Relaxed structures: P-3m1 Ag2F(10-10) on P42/mnm SnO2(110)

5 cells of Ag2F(10-10) on 4 of SnO2(110), with [1-21-3] along [001]; the film is strained by +2.8% and −1.2% in the plane and −0.8% along its normal. The learned potential PET-MAD placed the film on the substrate, for up to three pairs of terminations. DFT then relaxed up to 6 Å on each side of the interface, with the rest of the substrate held and the rest of the film rigid, and the same atoms of each slab alone.

The interface (50 Ag, 25 F, 96 O and 48 Sn atoms), relaxed in r2SCAN+rVV10:
219
Lattice="6.4097 0 0 0 13.4405 0 0 0 46.08" pbc="T T F"
O 3.204 0 6.827
O 6.409 0 6.827
O 3.204 6.721 6.827
O 6.409 6.721 6.827
O 1.602 2.111 8
O 4.807 2.111 8
O 1.602 4.6 7.997
O 4.806 4.6 7.997
Sn 1.602 6.716 7.992
Sn 4.807 6.716 7.992
O 1.602 8.831 8
O 4.807 8.831 8
O 1.602 11.32 7.997
O 4.806 11.32 7.997
Sn 1.602 13.437 7.992
Sn 4.807 13.437 7.992
Sn 3.204 3.356 8.262
Sn 6.409 3.356 8.262
Sn 3.204 10.076 8.262
Sn 6.409 10.076 8.262
O 0.001 6.716 9.44
O 3.206 6.716 9.44
O 0.001 13.437 9.44
O 3.206 13.437 9.44
O -0.001 3.359 10.255
O 3.204 3.359 10.255
O -0.001 10.08 10.255
O 3.204 10.08 10.255
O 1.603 1.313 11.533
O 4.807 1.313 11.533
O 1.602 5.403 11.534
O 4.807 5.403 11.534
Sn 0 6.718 11.486
Sn 3.205 6.718 11.486
O 1.603 8.033 11.533
O 4.807 8.033 11.533
O 1.602 12.123 11.534
O 4.807 12.123 11.534
Sn 0 13.438 11.486
Sn 3.205 13.438 11.486
Sn 1.602 3.358 11.575
Sn 4.807 3.358 11.575
Sn 1.602 10.078 11.575
Sn 4.807 10.078 11.575
O 0 3.36 12.832
O 3.205 3.36 12.832
O 0 10.08 12.832
O 3.205 10.08 12.832
O 0 0 13.58
O 3.205 0 13.58
O 0 6.72 13.58
O 3.205 6.72 13.58
Sn 1.602 0 14.886
Sn 4.807 0 14.886
O 1.602 2.054 14.886
O 4.807 2.054 14.886
Sn 0 3.36 14.886
Sn 3.205 3.36 14.886
O 1.602 4.666 14.886
O 4.807 4.666 14.886
Sn 1.602 6.72 14.886
Sn 4.807 6.72 14.886
O 1.602 8.774 14.886
O 4.807 8.774 14.886
Sn 0 10.08 14.886
Sn 3.205 10.08 14.886
O 1.602 11.386 14.886
O 4.807 11.386 14.886
O 0 0 16.192
O 3.205 0 16.192
O 0 6.72 16.192
O 3.205 6.72 16.192
O 0 3.36 16.94
O 3.205 3.36 16.94
O 0 10.08 16.94
O 3.205 10.08 16.94
Sn 0 0 18.246
Sn 3.205 0 18.246
O 1.602 1.306 18.246
O 4.807 1.306 18.246
Sn 1.602 3.36 18.246
Sn 4.807 3.36 18.246
O 1.602 5.414 18.246
O 4.807 5.414 18.246
Sn 0 6.72 18.246
Sn 3.205 6.72 18.246
O 1.602 8.026 18.246
O 4.807 8.026 18.246
Sn 1.602 10.08 18.246
Sn 4.807 10.08 18.246
O 1.602 12.134 18.246
O 4.807 12.134 18.246
O 0 3.36 19.552
O 3.205 3.36 19.552
O 0 10.08 19.552
O 3.205 10.08 19.552
O 0 0 20.3
O 3.205 0 20.3
O 0 6.72 20.3
O 3.205 6.72 20.3
Sn 4.816 0 21.585
O 1.605 2.043 21.585
O 4.809 2.047 21.59
Sn 0.004 3.354 21.617
Sn 3.205 3.358 21.606
O 1.602 4.668 21.607
O 4.811 4.666 21.615
Sn 1.605 6.723 21.595
Sn 4.805 6.722 21.594
O 1.604 8.778 21.609
O 4.814 8.772 21.58
Sn 3.215 10.08 21.614
Sn 6.408 10.082 21.611
O 1.606 11.393 21.614
O 4.812 11.398 21.583
Sn 1.598 13.439 21.589
O 0.001 -0.001 22.933
O 3.215 0.005 22.895
O 0 6.746 22.898
O 3.206 6.736 22.91
O 3.202 3.311 23.643
O 3.255 10.084 23.648
O 0.013 3.292 23.662
O 6.393 10.104 23.657
Sn 3.218 0.003 24.891
O 1.589 5.414 24.931
O 4.811 5.425 24.921
Sn 6.403 6.71 24.919
Sn 1.621 10.074 24.93
Sn 1.626 3.352 25.026
Sn 4.8 3.372 24.975
Sn 3.208 6.693 24.967
O 1.609 7.986 25.015
O 1.636 12.157 25.031
Sn 0.021 13.425 24.99
O 1.629 1.281 25.07
O 4.815 1.282 25.081
O 4.81 7.985 25.058
Sn 4.847 10.057 25.1
O 4.808 12.153 25.097
O 3.179 10.023 26.218
O 3.234 3.404 26.265
O 6.402 3.483 26.251
O 0.097 9.993 26.285
F 0.04 0.067 27.021
F 3.084 6.521 26.974
Ag 0.266 5.425 27.597
Ag 1.001 8.131 27.589
Ag 3.992 0.154 27.838
Ag 2.582 11.166 27.928
Ag 5.786 2.232 28.013
Ag 3.571 3.808 28.519
F 4.976 11.488 28.494
F 1.297 3.529 28.675
F 3.292 8.726 28.669
Ag 4.509 6.685 28.889
Ag 1.89 1.267 29.18
Ag 5.541 9.364 29.201
Ag 0.535 12.183 29.317
Ag 5.756 4.305 30.1
Ag 0.565 6.973 30.065
Ag 1.783 9.625 30.159
Ag 4.402 1.7 30.262
Ag 3.135 12.419 30.265
F 0.295 2.096 30.918
F 1.46 4.903 31.04
F 2.744 7.44 30.981
F 3.985 10.269 31.023
F 5.33 12.952 30.979
Ag 3.681 5.381 31.609
Ag 4.917 8.068 31.72
Ag 1.114 0.034 31.844
Ag 2.373 2.789 31.778
Ag 6.207 10.739 31.764
Ag 3.713 0.399 32.717
Ag 4.991 3.092 32.672
Ag 6.251 5.745 32.658
Ag 1.123 8.374 32.653
Ag 2.401 11.087 32.702
F 5.902 0.878 33.492
F 0.774 3.566 33.492
F 2.056 6.254 33.492
F 3.338 8.942 33.492
F 4.62 11.63 33.492
Ag 1.71 1.441 34.339
Ag 2.992 4.129 34.339
Ag 4.274 6.817 34.339
Ag 5.556 9.505 34.339
Ag 0.428 12.193 34.339
Ag 4.331 1.756 35.232
Ag 5.613 4.444 35.232
Ag 0.485 7.132 35.232
Ag 1.767 9.82 35.232
Ag 3.049 12.508 35.232
F 6.357 2.401 36.287
F 1.23 5.089 36.287
F 2.512 7.777 36.287
F 3.794 10.465 36.287
F 5.076 13.153 36.287
Ag 0.973 0.156 36.755
Ag 2.255 2.845 36.755
Ag 3.537 5.533 36.755
Ag 4.819 8.221 36.755
Ag 6.1 10.909 36.755
Ag 3.377 0.582 38.038
Ag 4.659 3.27 38.038
Ag 5.941 5.959 38.038
Ag 0.813 8.647 38.038
Ag 2.095 11.335 38.038
Ag 1.099 1.783 39.035
Ag 2.381 4.471 39.035
Ag 3.663 7.159 39.035
Ag 4.945 9.847 39.035
Ag 6.226 12.535 39.035
F 5.278 1.243 39.194
F 0.15 3.931 39.194
F 1.432 6.619 39.194
F 2.714 9.307 39.194
F 3.996 11.995 39.194

The strained slab of P-3m1 Ag2F(10-10) alone (50 Ag and 25 F atoms), relaxed in r2SCAN+rVV10:
75
Lattice="6.4097 0 0 0 13.4405 0 0 0 25.6" pbc="T T F"
F 0.202 0.493 7.12
F 1.484 3.181 7.122
F 2.77 5.867 7.118
F 4.047 8.557 7.117
F 5.332 11.245 7.119
Ag 5.659 2.629 7.317
Ag 0.534 5.317 7.316
Ag 1.814 8.002 7.316
Ag 3.096 10.694 7.316
Ag 4.377 13.38 7.316
Ag 2.106 1.158 8.274
Ag 3.388 3.847 8.276
Ag 4.672 6.536 8.271
Ag 5.952 9.222 8.27
Ag 0.824 11.912 8.274
Ag 4.488 1.588 9.586
Ag 5.771 4.278 9.585
Ag 0.642 6.966 9.586
Ag 1.924 9.653 9.585
Ag 3.206 12.341 9.586
F 0.4 2.054 10.008
F 1.682 4.742 10.007
F 2.965 7.43 10.005
F 4.247 10.119 10.006
F 5.528 12.806 10.007
Ag 1.13 0.005 11.051
Ag 2.412 2.693 11.051
Ag 3.694 5.382 11.051
Ag 4.976 8.07 11.051
Ag 6.258 10.757 11.051
Ag 3.697 0.35 12.007
Ag 4.979 3.039 12.006
Ag 6.261 5.727 12.006
Ag 1.133 8.415 12.006
Ag 2.415 11.102 12.006
F 5.889 0.875 12.784
F 0.761 3.563 12.784
F 2.043 6.251 12.784
F 3.325 8.939 12.784
F 4.607 11.627 12.784
Ag 1.696 1.438 13.631
Ag 2.978 4.126 13.631
Ag 4.26 6.814 13.631
Ag 5.542 9.502 13.631
Ag 0.414 12.19 13.631
Ag 4.318 1.753 14.524
Ag 5.599 4.441 14.524
Ag 0.472 7.129 14.524
Ag 1.754 9.817 14.524
Ag 3.036 12.505 14.524
F 6.344 2.397 15.579
F 1.216 5.085 15.579
F 2.498 7.774 15.579
F 3.78 10.462 15.579
F 5.062 13.15 15.579
Ag 0.959 0.153 16.047
Ag 2.241 2.841 16.047
Ag 3.523 5.529 16.047
Ag 4.805 8.217 16.047
Ag 6.087 10.905 16.047
Ag 3.363 0.579 17.33
Ag 4.645 3.267 17.33
Ag 5.927 5.955 17.33
Ag 0.799 8.643 17.33
Ag 2.082 11.331 17.33
Ag 1.085 1.779 18.327
Ag 2.367 4.468 18.327
Ag 3.649 7.156 18.327
Ag 4.931 9.844 18.327
Ag 6.213 12.532 18.327
F 5.264 1.239 18.485
F 0.137 3.927 18.485
F 1.419 6.615 18.485
F 2.7 9.304 18.485
F 3.982 11.992 18.485
